Relaxed point defects in MgTi3N2C2 (I4/mmm)

Each is one defect in a periodic cell, named by the atoms that it adds and removes. Nearby atoms may have rearranged, and its site needn't be the most stable one. Unless it was free, the lattice is the bulk crystal's, which may come from another functional.

Cu in place of one Mg atom (C20CuMg9N20Ti30), relaxed in r2SCAN:
80
Lattice="-8.5502 4.2751 0 -4.2751 -8.5502 0 4.2751 0 8.6862" pbc="T T T"
N -4.279 -6.38 0
Ti -6.469 -6.348 0.001
N -10.645 -4.272 0.005
N -6.42 -4.276 0.008
Mg -4.286 -4.256 0
N -2.138 -4.275 0
Ti -2.207 -2.203 0.001
N -8.551 -2.132 0.007
Ti -6.413 -2.138 0
Mg -8.539 -0.02 0
Mg -4.296 -0.013 0.001
Cu 0 0 0
N -8.546 2.105 0
Ti -6.356 2.073 -0.001
N -4.275 2.138 0
C -6.413 -6.414 2.079
Ti -4.276 -6.409 2.079
Ti -10.685 -4.273 2.07
C -10.69 -2.133 2.079
C -6.411 -2.134 2.097
C -2.138 -2.139 2.082
Ti -2.141 -0.001 2.086
C 0.001 0 2.137
Ti -8.549 2.13 2.085
C -6.411 2.135 2.079
Ti -6.413 -4.272 2.196
Ti -2.142 -4.277 2.22
Ti -8.546 -2.13 2.202
Ti -4.281 -2.137 2.217
Ti -6.409 -0.004 2.211
Ti -4.276 2.135 2.208
C -8.551 -4.273 2.28
C -4.279 -4.276 2.257
C -8.548 -0.002 2.257
C -4.277 -0.001 2.257
Mg -2.14 -6.429 4.343
Ti -8.589 -4.265 4.349
N -6.411 -4.28 4.338
Ti -4.325 -4.306 4.343
N -2.126 -4.28 4.339
Ti 0 -4.275 4.343
N -8.555 -2.158 4.336
N -4.275 -2.138 4.343
Mg -2.127 -2.128 4.328
N -6.425 0.004 4.348
Ti -4.225 0.031 4.343
N -2.14 0.005 4.348
Ti 0.038 -0.01 4.338
N 2.138 0 4.343
N -4.274 2.146 4.328
Mg -2.138 2.138 4.343
Mg -6.411 2.154 4.343
N -4.276 -6.421 4.358
Mg -6.423 -2.147 4.358
N 0.005 -2.117 4.35
C -4.273 -4.274 6.429
C -0.003 -4.273 6.43
C -4.271 0.001 6.429
C 0.001 -0.002 6.407
Ti -4.274 -6.41 6.478
C -8.551 -4.275 6.549
Ti -2.141 -4.272 6.475
Ti -4.269 -2.138 6.469
Ti -0.004 -2.145 6.484
Ti -6.408 0.002 6.466
Ti -2.138 -0.004 6.49
C -2.139 -6.41 6.607
Ti -0.002 -6.405 6.601
Ti -6.409 -4.275 6.6
C -6.412 -2.136 6.605
C -2.139 -2.141 6.589
C 2.14 -2.142 6.607
Ti 2.135 -0.002 6.616
Ti -4.274 2.134 6.607
C -2.137 2.139 6.608
Mg -4.254 -4.262 8.685
Ti -6.343 -2.072 8.685
N 0.001 -2.143 8.679
N -2.13 0 8.678
N 2.095 -0.003 8.681

Cu in place of one Ti atom (C20CuMg10N20Ti29), relaxed in r2SCAN:
80
Lattice="-8.5502 4.2751 0 -4.2751 -8.5502 0 4.2751 0 8.6862" pbc="T T T"
N -10.705 -4.259 0
Mg -8.544 -4.266 0.008
N -8.533 -2.137 0.011
Ti -6.382 -2.134 0.003
N -4.27 -2.133 0.006
Ti -2.141 -2.143 0.008
Mg -8.558 -0.005 0.002
N -6.409 -0.002 0.002
Mg -4.261 0.002 0.011
N -2.116 0.011 0.005
N -8.558 2.133 0.001
Ti -6.426 2.142 0.01
N -4.303 2.146 0.029
C -6.398 -6.414 2.09
C -10.699 -2.133 2.084
Ti -8.543 -2.147 2.132
C -6.417 -2.138 2.091
C -2.136 -2.136 2.094
C -6.408 2.141 2.097
Ti -4.275 2.149 2.139
Cu -4.272 -6.41 2.175
C -8.546 -4.275 2.248
Ti -6.375 -4.305 2.178
Ti -2.167 -4.309 2.174
Ti -10.723 -4.24 2.176
Ti -4.259 -2.135 2.212
Ti -0.011 -2.138 2.205
C -8.549 0.012 2.248
Ti -6.41 0.003 2.175
Ti -2.105 0.035 2.165
C -4.273 -4.287 2.26
C -4.269 -0.006 2.254
C 0.004 0.015 2.26
N -2.144 -8.532 4.342
Mg -2.139 -6.414 4.345
Ti -8.555 -4.287 4.329
N -6.395 -4.292 4.343
N -2.15 -4.294 4.344
N -0.005 -2.155 4.338
N -8.541 -2.139 4.325
Mg -6.396 -2.147 4.334
N -4.263 -2.111 4.331
Mg -2.137 -2.134 4.345
Ti -8.546 -0.006 4.334
N -6.409 0.002 4.34
Ti -4.267 0.004 4.344
Mg -6.418 2.15 4.34
N -4.28 2.145 4.345
Ti -4.27 -4.374 4.368
N -2.122 0.022 4.351
Ti -0.013 0.11 4.368
Mg -2.141 2.14 4.355
N -4.28 -6.411 4.533
C -8.548 -4.285 6.415
C 0.005 -4.266 6.412
C -4.273 0.002 6.435
Ti -6.41 -4.275 6.515
C -4.27 -4.261 6.455
Ti -2.131 -4.27 6.516
Ti -8.545 -2.14 6.465
Ti -4.272 -2.139 6.52
Ti 0.005 -2.133 6.479
Ti -6.408 0.003 6.497
Ti -2.138 0.002 6.536
C 0.005 -0.006 6.454
Ti 2.139 0 6.517
Ti -4.276 2.142 6.519
Ti -4.267 -6.41 6.588
C -2.136 -6.412 6.601
C -6.393 -2.138 6.576
C -2.131 -2.136 6.595
C 2.135 -2.134 6.595
C -2.151 2.141 6.619
N 0.006 -6.41 8.501
Ti -2.013 -6.403 8.673
N -2.109 -4.286 8.685
Mg 0.01 -4.267 8.677
N 2.125 -4.282 8.683
Ti -6.488 -2.137 8.662
Mg -4.272 4.273 8.681

Cu in place of one C atom (C19CuMg10N20Ti30), relaxed in r2SCAN:
80
Lattice="-8.5502 4.2751 0 -4.2751 -8.5502 0 4.2751 0 8.6862" pbc="T T T"
Ti -6.381 -6.446 0.025
N -4.274 -6.429 0.021
N -10.708 -4.278 0.025
N -6.408 -4.27 0.012
N -2.136 -4.276 0.005
Ti -10.727 -2.167 0.028
N -8.544 -2.144 0.006
N -4.281 -2.131 0.001
Ti -2.095 -2.1 0.025
N -6.417 -0.002 0.001
N -2.122 0 0.016
N -8.552 2.156 0.032
Ti -6.453 2.17 0.025
Cu 0.001 0.001 2.041
C -6.41 -6.414 2.101
Ti -6.416 -4.254 2.13
C -10.686 -2.141 2.103
Ti -8.53 -2.128 2.137
C -6.412 -2.137 2.091
Ti -4.294 -2.145 2.132
C -2.139 -2.133 2.101
Ti -6.407 -0.022 2.134
C -6.415 2.137 2.101
Ti -4.28 -6.208 2.225
Ti -10.484 -4.27 2.21
C -8.523 -4.279 2.243
Ti -2.136 -4.274 2.152
Ti -2.343 -0.005 2.222
Ti -8.547 1.935 2.216
Ti -4.277 2.134 2.155
C -4.271 -4.244 2.255
C -8.554 -0.028 2.254
C -4.305 0.003 2.253
N -4.277 -6.427 4.309
Mg -2.147 -6.416 4.338
Ti -8.468 -4.286 4.341
Mg -6.408 -2.136 4.346
Mg -2.131 -2.127 4.347
N 0 -2.138 4.32
N -2.116 -0.004 4.319
N 2.123 0.003 4.327
Mg -6.427 2.139 4.337
Mg -2.124 2.127 4.338
N -6.43 -4.267 4.362
N -2.145 -4.272 4.367
Ti -4.231 -4.201 4.371
N -4.282 -2.15 4.359
N -8.54 -2.114 4.362
Ti -8.553 -0.049 4.371
N -6.393 -0.01 4.352
Ti -4.369 -0.02 4.369
N -4.275 2.135 4.364
Ti -0.029 0.013 4.464
C -8.557 -4.273 6.365
C -4.276 -4.282 6.436
C 0.004 -4.27 6.436
C -4.272 -0.002 6.435
C -0.001 0.002 6.43
Ti -4.276 2.127 6.447
Ti -6.398 -4.276 6.48
Ti -2.133 -4.28 6.527
Ti 0.007 -2.15 6.549
Ti -8.548 -2.132 6.479
Ti 2.146 0.002 6.468
Ti -4.276 -6.397 6.574
C -2.132 -6.412 6.603
C -6.412 -2.141 6.612
Ti -4.281 -2.138 6.557
C -2.139 -2.138 6.607
C 2.138 -2.137 6.603
Ti -6.416 0 6.572
Ti -2.159 0.003 6.553
C -2.141 2.139 6.604
Mg -8.552 -4.277 8.439
Mg -4.268 -4.282 8.676
Mg 0.005 -4.268 8.677
Ti -2.137 -2.146 8.679
Mg -4.28 -0.006 8.677
Mg -0.006 0.005 8.676
N 0.002 2.135 8.682

Cu in place of one N atom (C20CuMg10N19Ti30), relaxed in r2SCAN:
80
Lattice="-8.5502 4.2751 0 -4.2751 -8.5502 0 4.2751 0 8.6862" pbc="T T T"
Ti -6.679 -6.426 0.003
Cu -4.271 -6.409 0.001
N -10.675 -4.267 0.001
Mg -8.547 -4.273 0.001
N -6.419 -4.282 0.001
Mg -4.274 -4.1 0.004
Ti -10.415 -2.122 -0.001
Ti -6.389 -2.087 0.002
N -4.277 -2.091 -0.001
Ti -2.135 -2.133 0.001
N -10.674 -0.003 0.003
Mg -8.527 0.012 0
N -6.41 0.001 0.001
Mg -4.292 -0.007 0.002
N -8.542 2.096 0.003
Ti -6.431 2.094 0
N -4.304 2.131 0.007
C -6.389 -6.416 2.083
Ti -10.689 -4.267 2.149
C -10.703 -2.136 2.08
C -6.414 -2.134 2.091
C -2.137 -2.133 2.087
C -6.407 2.136 2.09
Ti -6.402 -4.283 2.151
Ti -2.144 -4.28 2.165
Ti -8.522 -2.138 2.235
Ti -4.267 -2.119 2.173
Ti -6.412 0.003 2.216
Ti -2.128 0.008 2.182
Ti -8.551 2.13 2.152
Ti -4.299 2.132 2.227
C -8.547 -4.275 2.258
C -4.273 -4.277 2.259
C -8.546 0.002 2.262
C -4.275 0.003 2.264
C 0.004 0.003 2.259
Ti -4.273 -6.413 2.437
Mg -2.134 -6.411 4.344
Ti -8.53 -4.346 4.327
N -6.41 -4.274 4.344
N -2.123 -4.261 4.339
Ti -0.038 -4.192 4.328
N -8.551 -2.138 4.308
Mg -6.402 -2.134 4.33
N -4.275 -2.142 4.35
Mg -2.136 -2.132 4.337
N 0.003 -2.136 4.344
N -6.4 0.007 4.339
Ti -4.274 0.002 4.345
N -2.143 -0.004 4.349
N 2.129 -0.011 4.349
N -4.269 2.145 4.339
N -4.268 -6.409 4.38
Ti -4.287 -4.202 4.361
Ti 0.043 -0.08 4.361
Mg -6.408 2.134 4.351
Mg -2.142 2.137 4.358
Ti -8.546 -2.134 6.251
C -8.546 -4.27 6.428
C -4.271 -4.273 6.43
C 0.003 -4.275 6.43
C -4.27 0 6.425
C 0.002 0.001 6.427
Ti -4.297 -6.41 6.454
Ti -6.417 -4.264 6.536
Ti -2.13 -4.28 6.542
Ti -4.245 -2.129 6.46
Ti 0.007 -2.127 6.536
Ti -6.416 -0.005 6.51
Ti -2.132 0.001 6.472
Ti 2.151 0.008 6.521
Ti -4.277 2.123 6.516
C -2.116 -6.411 6.608
C -6.43 -2.131 6.606
C -2.137 -2.132 6.598
C 2.143 -2.138 6.602
C -2.13 2.137 6.597
N -4.24 -2.128 8.682
N 2.13 0.005 8.685
Mg -4.27 4.107 8.685
